Relaxed point defects in MgGeO3 (R3c)

Each is one defect in a periodic cell, named by the atoms that it adds and removes. Nearby atoms may have rearranged, and its site needn't be the most stable one. Unless it was free, the lattice is the bulk crystal's, which may come from another functional.

Ge in place of one O atom (Ge17Mg16O47, charge +4), loosely relaxed in r2SCAN:
80
Lattice="-4.9905 -8.6437 0 -9.9809 0 0 -4.9905 -2.8812 -8.7643" pbc="T T T"
O -5.867 -4.102 -7.957
O -8.583 -8.525 -7.864
O -13.544 -8.397 -7.859
O -10.864 -7.446 -7.888
O -8.104 -5.669 -7.89
O -13.095 -5.627 -7.871
O -11.033 -4.1 -7.852
O -8.327 -3.102 -7.859
O -13.559 -2.994 -7.895
O -15.552 -9.989 -7.846
O -15.905 -7.422 -7.831
Mg -17.429 -10.058 -7.208
Mg -12.704 -9.982 -7.191
Mg -14.971 -5.771 -7.181
Mg -10.012 -5.697 -7.206
Ge -5.298 -2.377 -7.134
Ge -15.022 -8.604 -6.575
Ge -7.565 -4.381 -6.586
Ge -9.999 -8.425 -6.532
Ge -12.462 -4.354 -6.53
O -9.219 -10.038 -5.845
O -11.623 -8.859 -5.758
O -6.664 -2.833 -5.828
O -16.646 -8.885 -5.662
O -9.323 -7.042 -5.668
O -11.459 -5.623 -5.686
O -6.483 -5.567 -5.711
O -14.127 -4.467 -5.695
O -9.133 -4.52 -5.692
O -11.931 -2.775 -5.704
O -13.97 -9.892 -5.648
O -14.394 -7.115 -5.646
Mg -12.489 -7.179 -4.997
Mg -7.469 -7.168 -4.984
Mg -9.991 -2.867 -5.041
Mg -4.937 -2.929 -4.67
Ge -9.977 -5.74 -4.362
Ge -4.991 -5.739 -4.383
Ge -12.468 -10.04 -4.344
Ge -12.402 -1.454 -4.32
O -8.14 -8.586 -3.553
O -8.42 -2.788 -3.613
O -13.046 -8.523 -3.522
O -10.969 -7.042 -3.498
O -6.038 -7.002 -3.521
O -13.344 -5.951 -3.511
O -8.363 -5.971 -3.479
O -10.613 -4.233 -3.514
O -10.793 -1.69 -3.524
O -5.879 -1.654 -3.454
O -5.576 -4.269 -3.398
O -3.457 -2.682 -3.419
Mg -14.958 -8.591 -3.19
Mg -9.988 -8.631 -2.769
Mg -12.467 -4.311 -2.765
Mg -7.464 -4.334 -2.782
Ge -9.961 -2.954 -2.268
Ge -12.444 -7.169 -2.235
Ge -7.512 -7.188 -2.23
Ge -4.989 -2.866 -2.093
O -6.498 -8.588 -1.461
O -9.171 -1.446 -1.517
O -14.152 -7.387 -1.432
O -11.509 -8.45 -1.268
O -9.095 -7.437 -1.285
O -11.882 -5.683 -1.273
O -8.955 -4.185 -1.324
O -3.943 -4.13 -1.269
O -11.534 -3.079 -1.279
O -6.599 -3.147 -1.261
O -4.416 -1.347 -1.251
O -6.871 -5.779 -1.207
Mg -4.966 -5.696 -0.704
Ge -14.905 -8.811 -0.564
Mg -9.989 -5.75 -0.612
Mg -7.39 -1.469 -0.611
Mg -2.533 -1.457 -0.632
Ge -9.984 -8.608 -0.002
Ge -7.52 -4.305 -0.009
Ge -2.497 -4.321 -0.003

Ge in place of one O atom (Ge17Mg16O47, charge +6), loosely relaxed in r2SCAN:
80
Lattice="-4.9905 -8.6437 0 -9.9809 0 0 -4.9905 -2.8812 -8.7643" pbc="T T T"
Ge -7.492 -7.211 -8.761
Ge -14.964 -11.485 -8.745
Ge -12.518 -7.211 -8.743
O -5.753 -4.097 -8.125
O -13.595 -2.826 -8.121
O -8.604 -8.515 -7.86
O -10.882 -7.51 -7.858
O -8.074 -5.669 -7.861
O -15.548 -10.009 -7.808
O -13.533 -8.424 -7.806
O -15.922 -7.477 -7.82
O -13.075 -5.614 -7.815
O -11.005 -4.136 -7.839
O -8.333 -3.12 -7.817
Mg -17.437 -10.022 -7.22
Mg -14.972 -5.883 -7.23
Mg -9.976 -5.773 -7.206
Mg -12.69 -10.04 -7.095
Ge -4.928 -3.064 -6.895
Ge -15.022 -8.631 -6.57
Ge -10.01 -8.47 -6.507
Ge -12.306 -4.395 -6.506
Ge -7.618 -4.397 -6.548
O -9.331 -10.158 -6.017
O -6.555 -2.889 -5.992
O -14.107 -4.293 -5.823
O -11.63 -8.907 -5.72
O -11.428 -5.675 -5.652
O -6.446 -5.555 -5.727
O -9.161 -4.553 -5.663
O -11.918 -2.778 -5.715
O -13.982 -9.874 -5.574
O -16.644 -8.908 -5.617
O -14.43 -7.11 -5.611
O -9.334 -7.092 -5.637
Mg -12.507 -7.183 -4.992
Mg -7.486 -7.178 -4.983
Mg -9.977 -2.877 -5.004
Mg -5.027 -2.789 -4.538
Ge -9.98 -5.758 -4.316
Ge -5.061 -5.75 -4.315
Ge -12.375 -1.457 -4.261
Ge -12.505 -9.983 -4.246
O -13.369 -5.879 -3.581
O -8.387 -2.807 -3.641
O -8.155 -8.599 -3.541
O -13.063 -8.462 -3.495
O -10.991 -7.038 -3.464
O -6.092 -7.002 -3.502
O -8.371 -5.969 -3.457
O -10.61 -4.232 -3.491
O -10.784 -1.7 -3.48
Mg -14.977 -8.571 -3.427
O -5.601 -4.243 -3.402
O -3.471 -2.664 -3.418
O -5.93 -1.599 -3.362
Mg -12.48 -4.293 -2.763
Mg -9.987 -8.602 -2.726
Mg -7.477 -4.331 -2.744
Ge -12.443 -7.154 -2.207
Ge -7.534 -7.171 -2.205
Ge -9.973 -2.97 -2.232
Ge -4.996 -2.846 -2.022
O -9.111 -1.474 -1.575
O -14.194 -7.308 -1.519
O -6.539 -8.534 -1.393
O -9.102 -7.432 -1.258
O -11.898 -5.667 -1.272
O -8.963 -4.183 -1.274
O -3.939 -4.102 -1.253
O -11.538 -3.08 -1.251
O -11.517 -8.435 -1.228
O -6.88 -5.77 -1.186
O -6.593 -3.164 -1.212
O -4.412 -1.333 -1.218
Ge -14.869 -8.79 -0.739
Mg -4.971 -5.644 -0.728
Mg -10.002 -5.764 -0.595
Mg -7.382 -1.474 -0.6
Mg -2.529 -1.448 -0.61

Ge in place of one O atom (Ge17Mg16O47, charge -2), loosely relaxed in r2SCAN:
80
Lattice="-4.9905 -8.6437 0 -9.9809 0 0 -4.9905 -2.8812 -8.7643" pbc="T T T"
Ge -14.828 -3.216 -8.587
Ge -10.929 -10.049 -8.151
O -8.355 -8.448 -7.972
O -10.873 -7.266 -8.003
O -15.585 -10.018 -7.877
O -15.799 -7.409 -7.876
O -13.098 -5.687 -7.904
O -8.127 -5.712 -7.881
O -6.019 -4.488 -7.904
O -10.924 -4.225 -7.882
O -13.149 -3.175 -7.858
O -8.425 -3.181 -7.854
O -13.518 -8.454 -7.841
Mg -17.48 -10.054 -7.176
Mg -9.964 -5.793 -7.172
Mg -14.903 -5.849 -7.106
Mg -12.877 -10.154 -6.973
Ge -15.031 -8.605 -6.563
Ge -7.474 -4.389 -6.595
Ge -12.417 -4.333 -6.571
Ge -10.003 -8.687 -6.52
O -16.62 -8.831 -5.696
O -14.352 -7.13 -5.653
O -9.378 -7.143 -5.691
O -6.487 -5.654 -5.657
O -11.474 -5.645 -5.685
O -9.109 -4.573 -5.677
O -14.097 -4.52 -5.739
O -6.941 -2.865 -5.653
O -11.797 -2.834 -5.671
O -8.881 -9.983 -5.627
O -14.136 -9.903 -5.586
O -11.731 -8.866 -5.565
Mg -7.509 -7.207 -4.969
Mg -5.007 -2.865 -5.019
Mg -12.503 -7.193 -4.936
Mg -9.98 -2.908 -4.947
Ge -17.452 -10.077 -4.371
Ge -9.983 -5.768 -4.401
Ge -4.989 -5.747 -4.383
Ge -12.488 -10.035 -4.315
O -8.145 -8.537 -3.552
O -13.325 -5.898 -3.573
O -10.974 -7.061 -3.507
O -5.982 -7.04 -3.508
O -8.374 -5.977 -3.514
O -10.591 -4.245 -3.509
O -5.609 -4.221 -3.536
O -8.505 -2.724 -3.475
O -3.483 -2.732 -3.502
O -10.84 -1.64 -3.471
O -5.837 -1.641 -3.511
O -13.11 -8.563 -3.423
Mg -9.964 -8.626 -2.788
Mg -12.455 -4.293 -2.814
Mg -7.488 -4.306 -2.835
Mg -14.969 -8.577 -2.679
Ge -12.427 -7.155 -2.191
Ge -7.489 -7.204 -2.208
Ge -9.976 -2.878 -2.202
Ge -4.979 -2.847 -2.243
O -6.602 -8.585 -1.476
O -13.992 -7.306 -1.393
O -11.751 -5.625 -1.372
O -6.894 -5.603 -1.434
O -3.925 -4.085 -1.374
O -6.618 -3.062 -1.406
O -11.432 -8.497 -1.3
O -9.113 -7.403 -1.304
O -8.988 -4.169 -1.308
O -11.588 -3.077 -1.323
O -9.3 -1.382 -1.274
O -4.362 -1.353 -1.334
Mg -4.87 -5.601 -0.744
Mg -9.947 -5.763 -0.573
Mg -7.387 -1.465 -0.604
Mg -2.515 -1.431 -0.607
Ge -12.404 -4.292 -0.031
Ge -7.485 -4.322 -0.036
Ge -5.001 -0.018 -0.023

Ge in place of one O atom (Ge17Mg16O47, charge +3, atomic moments summing to 0.8 μB), loosely relaxed in r2SCAN:
80
Lattice="-4.9905 -8.6437 0 -9.9809 0 0 -4.9905 -2.8812 -8.7643" pbc="T T T"
Ge -12.503 -7.2 -8.757
O -15.594 -9.98 -7.88
O -13.502 -8.489 -7.876
O -8.542 -8.547 -7.851
O -10.861 -7.513 -7.853
O -15.864 -7.405 -7.869
O -13.083 -5.703 -7.809
O -8.111 -5.716 -7.84
O -6.037 -4.207 -7.756
O -10.993 -4.121 -7.838
O -8.372 -3.083 -7.835
O -13.35 -3.111 -7.733
Ge -5.139 -2.6 -7.492
Mg -10.008 -5.735 -7.194
Mg -17.411 -10.068 -7.119
Mg -12.629 -10.053 -7.075
Mg -14.964 -5.777 -7.123
Ge -14.999 -8.614 -6.707
Ge -9.944 -8.518 -6.47
Ge -7.519 -4.368 -6.528
Ge -12.455 -4.314 -6.504
O -9.029 -9.963 -5.699
O -11.592 -8.883 -5.711
O -9.338 -7.052 -5.668
O -11.444 -5.604 -5.679
O -14.13 -4.495 -5.662
O -9.12 -4.533 -5.669
O -6.822 -2.795 -5.693
O -14.028 -9.856 -5.602
O -16.535 -8.841 -5.617
O -14.388 -7.195 -5.614
O -6.475 -5.599 -5.619
O -11.87 -2.781 -5.617
Mg -12.458 -7.174 -5.03
Mg -7.487 -7.167 -4.988
Mg -9.98 -2.886 -4.999
Mg -4.989 -2.884 -4.769
Ge -9.978 -5.723 -4.374
Ge -4.998 -5.705 -4.338
Ge -2.505 -1.455 -4.318
Ge -7.448 -1.444 -4.321
Mg -14.962 -8.618 -4.089
O -8.172 -8.541 -3.586
O -13.305 -5.928 -3.577
O -13.069 -8.548 -3.51
O -10.961 -7.048 -3.515
O -6 -7.033 -3.48
O -8.362 -5.944 -3.481
O -10.607 -4.228 -3.485
O -8.468 -2.76 -3.545
O -10.842 -1.643 -3.479
O -5.6 -4.235 -3.393
O -3.504 -2.701 -3.419
O -5.867 -1.651 -3.425
Mg -9.991 -8.633 -2.758
Mg -12.474 -4.292 -2.772
Mg -7.48 -4.307 -2.752
Ge -12.42 -7.156 -2.277
Ge -7.554 -7.171 -2.265
Ge -9.98 -2.904 -2.242
Ge -4.993 -2.85 -2.109
O -6.717 -8.598 -1.471
O -14.079 -7.174 -1.478
O -9.221 -1.454 -1.387
O -11.528 -8.457 -1.279
O -9.141 -7.417 -1.317
O -11.861 -5.657 -1.309
O -8.959 -4.165 -1.303
O -3.949 -4.116 -1.265
O -11.561 -3.07 -1.272
O -4.4 -1.341 -1.251
O -6.87 -5.771 -1.228
O -6.596 -3.124 -1.224
Ge -15.008 -8.583 -1.03
Mg -9.986 -5.745 -0.675
Mg -4.981 -5.621 -0.649
Mg -2.548 -1.481 -0.534
Mg -7.449 -1.441 -0.519
Ge -9.986 -8.617 -0.005
Ge -12.473 -4.321 -0.012

Ge in place of one O atom (Ge17Mg16O47, charge +5, atomic moments summing to 0.7 μB), loosely relaxed in r2SCAN:
80
Lattice="-4.9905 -8.6437 0 -9.9809 0 0 -4.9905 -2.8812 -8.7643" pbc="T T T"
Ge -12.515 -7.196 -8.756
O -5.801 -4.158 -8.064
O -13.46 -2.941 -8.046
O -8.593 -8.522 -7.867
O -10.874 -7.49 -7.875
O -8.092 -5.674 -7.869
O -11.001 -4.128 -7.866
O -15.539 -10 -7.836
O -13.524 -8.425 -7.83
O -15.907 -7.456 -7.837
O -13.081 -5.625 -7.846
O -8.321 -3.117 -7.845
Mg -17.414 -10.023 -7.226
Mg -14.969 -5.836 -7.217
Mg -10.002 -5.746 -7.204
Mg -12.644 -10.034 -7.146
Ge -5.008 -2.879 -6.957
Ge -15.006 -8.619 -6.574
Ge -7.597 -4.391 -6.566
Ge -12.376 -4.337 -6.566
Ge -9.995 -8.469 -6.522
O -9.25 -10.097 -5.915
O -14.166 -4.223 -5.879
O -6.616 -2.874 -5.906
O -16.635 -8.89 -5.652
O -11.618 -8.888 -5.742
O -9.347 -7.065 -5.66
O -11.466 -5.614 -5.678
O -6.465 -5.573 -5.717
O -9.149 -4.533 -5.675
O -11.902 -2.765 -5.718
O -13.96 -9.886 -5.62
O -14.409 -7.08 -5.647
Mg -12.501 -7.162 -5.012
Mg -7.493 -7.185 -4.993
Mg -9.981 -2.865 -5.015
Mg -5.007 -2.852 -4.566
Ge -12.497 -9.992 -4.299
Ge -5.067 -5.771 -4.331
Ge -9.986 -5.736 -4.345
Ge -12.399 -1.458 -4.313
O -8.162 -8.596 -3.567
O -13.377 -5.886 -3.579
O -8.414 -2.773 -3.608
O -13.07 -8.468 -3.524
O -10.992 -7.028 -3.496
O -6.078 -7.033 -3.515
O -8.372 -5.967 -3.476
O -10.606 -4.226 -3.495
O -10.807 -1.697 -3.51
O -5.606 -4.27 -3.404
O -3.471 -2.674 -3.419
O -5.921 -1.618 -3.405
Mg -14.977 -8.606 -3.229
Mg -9.994 -8.609 -2.759
Mg -12.475 -4.295 -2.774
Mg -7.487 -4.322 -2.759
Ge -12.442 -7.159 -2.229
Ge -7.536 -7.175 -2.225
Ge -9.975 -2.937 -2.241
Ge -4.99 -2.847 -2.043
O -14.172 -7.317 -1.482
O -9.188 -1.404 -1.546
O -6.533 -8.552 -1.441
O -11.505 -8.441 -1.271
O -9.106 -7.428 -1.283
O -11.892 -5.672 -1.286
O -8.965 -4.164 -1.291
O -3.946 -4.113 -1.26
O -11.55 -3.084 -1.271
O -6.883 -5.764 -1.211
O -6.597 -3.145 -1.237
O -4.402 -1.33 -1.244
Mg -4.978 -5.657 -0.711
Ge -14.911 -8.73 -0.611
Mg -9.995 -5.752 -0.608
Mg -7.413 -1.455 -0.626
Mg -2.521 -1.452 -0.621
Ge -9.971 -8.605 0
Ge -12.478 -4.323 -0.006

Ge in place of one O atom (Ge17Mg16O47, charge -1, atomic moments summing to 0.7 μB), loosely relaxed in r2SCAN:
80
Lattice="-4.9905 -8.6437 0 -9.9809 0 0 -4.9905 -2.8812 -8.7643" pbc="T T T"
Ge -14.801 -3.174 -8.688
Ge -10.959 -10.059 -8.075
O -8.383 -8.458 -7.968
O -10.868 -7.303 -7.998
O -15.572 -10.021 -7.865
O -15.814 -7.405 -7.874
O -13.094 -5.684 -7.901
O -8.111 -5.709 -7.879
O -6.004 -4.401 -7.9
O -10.926 -4.219 -7.887
O -13.168 -3.171 -7.864
O -8.428 -3.185 -7.855
O -13.532 -8.44 -7.837
Mg -17.474 -10.06 -7.175
Mg -9.963 -5.793 -7.182
Mg -14.916 -5.819 -7.123
Mg -12.943 -10.145 -6.982
Ge -15.04 -8.586 -6.557
Ge -7.476 -4.38 -6.597
Ge -12.421 -4.332 -6.574
Ge -9.989 -8.673 -6.497
O -16.627 -8.835 -5.694
O -14.356 -7.114 -5.658
O -9.376 -7.139 -5.684
O -11.466 -5.638 -5.685
O -6.484 -5.636 -5.663
O -9.104 -4.574 -5.675
O -14.089 -4.525 -5.723
O -11.809 -2.83 -5.67
O -6.928 -2.845 -5.68
O -8.895 -9.98 -5.628
O -14.135 -9.88 -5.554
O -11.725 -8.864 -5.569
Mg -7.501 -7.197 -4.97
Mg -9.982 -2.909 -4.956
Mg -5.005 -2.875 -5.003
Mg -12.501 -7.186 -4.947
Ge -9.98 -5.765 -4.398
Ge -4.985 -5.746 -4.387
Ge -12.465 -1.439 -4.371
Ge -12.486 -10.032 -4.323
O -8.14 -8.542 -3.549
O -10.977 -7.055 -3.503
O -5.984 -7.035 -3.512
O -8.374 -5.981 -3.504
O -13.328 -5.919 -3.545
O -10.585 -4.245 -3.506
O -5.6 -4.229 -3.523
O -8.486 -2.727 -3.492
O -3.486 -2.73 -3.494
O -10.845 -1.658 -3.471
O -5.847 -1.644 -3.513
O -13.105 -8.555 -3.429
Mg -9.97 -8.627 -2.793
Mg -12.453 -4.295 -2.812
Mg -7.476 -4.32 -2.823
Mg -14.976 -8.591 -2.731
Ge -12.44 -7.166 -2.198
Ge -7.493 -7.217 -2.215
Ge -9.97 -2.892 -2.214
Ge -4.976 -2.847 -2.239
O -6.575 -8.578 -1.47
O -14.015 -7.341 -1.381
O -11.773 -5.645 -1.364
O -6.871 -5.649 -1.39
O -3.918 -4.081 -1.364
O -6.608 -3.083 -1.396
O -11.445 -8.493 -1.305
O -9.111 -7.412 -1.297
O -8.973 -4.177 -1.317
O -11.57 -3.085 -1.313
O -9.281 -1.396 -1.31
O -4.365 -1.349 -1.334
Mg -4.861 -5.606 -0.762
Mg -9.955 -5.764 -0.578
Mg -7.378 -1.476 -0.608
Mg -2.506 -1.434 -0.612
Ge -12.414 -4.297 -0.028
Ge -7.487 -4.321 -0.026
Ge -5.002 -0.017 -0.029

Ge in place of one Mg atom (Ge17Mg15O48, charge +2), loosely relaxed in r2SCAN:
80
Lattice="-4.9905 -8.6437 0 -9.9809 0 0 -4.9905 -2.8812 -8.7643" pbc="T T T"
O -15.577 -10.008 -7.881
O -10.613 -10.008 -7.889
O -13.485 -8.484 -7.88
O -8.508 -8.51 -7.857
O -15.855 -7.436 -7.879
O -10.872 -7.413 -7.889
O -13.099 -5.663 -7.856
O -8.107 -5.704 -7.889
O -10.968 -4.167 -7.89
O -5.987 -4.184 -7.887
O -13.347 -3.09 -7.888
O -8.341 -3.111 -7.856
Mg -17.456 -10.085 -7.209
Mg -12.484 -10.073 -7.21
Mg -14.98 -5.773 -7.209
Mg -9.983 -5.763 -7.162
Ge -14.972 -8.644 -6.601
Ge -10.027 -8.639 -6.62
Ge -7.471 -4.363 -6.62
Ge -12.451 -4.287 -6.621
O -9.08 -10.055 -5.671
O -13.954 -9.952 -5.7
O -16.616 -8.875 -5.702
O -11.625 -8.871 -5.693
O -9.392 -7.163 -5.685
O -14.349 -7.11 -5.701
O -11.488 -5.577 -5.685
O -6.472 -5.631 -5.692
O -9.07 -4.555 -5.685
O -14.152 -4.4 -5.669
O -11.851 -2.791 -5.695
O -6.718 -2.837 -5.669
Mg -12.468 -7.179 -4.991
Mg -7.512 -7.207 -4.991
Mg -9.966 -2.901 -4.99
Ge -4.991 -2.879 -4.887
Ge -17.401 -10.073 -4.4
Ge -12.52 -10.034 -4.398
Ge -14.995 -5.826 -4.399
Ge -9.984 -5.762 -4.383
O -5.598 -4.19 -3.573
O -3.549 -2.751 -3.574
O -5.824 -1.697 -3.572
O -13.099 -8.55 -3.494
O -8.105 -8.6 -3.516
O -6.007 -7.067 -3.494
O -10.997 -7.044 -3.497
O -13.381 -5.967 -3.516
O -8.365 -6.001 -3.497
O -10.584 -4.24 -3.496
O -8.461 -2.718 -3.516
O -10.84 -1.667 -3.493
Mg -14.972 -8.644 -2.773
Mg -9.97 -8.626 -2.801
Mg -12.468 -4.343 -2.8
Mg -7.51 -4.321 -2.8
Ge -12.475 -7.209 -2.194
Ge -7.484 -7.199 -2.194
Ge -9.989 -2.882 -2.194
Ge -4.993 -2.882 -2.079
O -11.456 -8.511 -1.328
O -6.485 -8.489 -1.305
O -14.093 -7.43 -1.306
O -9.097 -7.436 -1.3
O -11.873 -5.697 -1.3
O -6.866 -5.667 -1.329
O -8.978 -4.16 -1.299
O -3.999 -4.197 -1.315
O -11.627 -3.115 -1.327
O -6.629 -3.087 -1.314
O -9.371 -1.374 -1.306
O -4.349 -1.365 -1.315
Mg -9.982 -5.763 -0.618
Mg -5.002 -5.782 -0.608
Mg -7.5 -1.421 -0.608
Mg -2.474 -1.44 -0.607
Ge -14.973 -8.644 -0.019
Ge -9.966 -8.635 -0.006
Ge -12.478 -4.34 -0.005
Ge -7.502 -4.312 -0.005
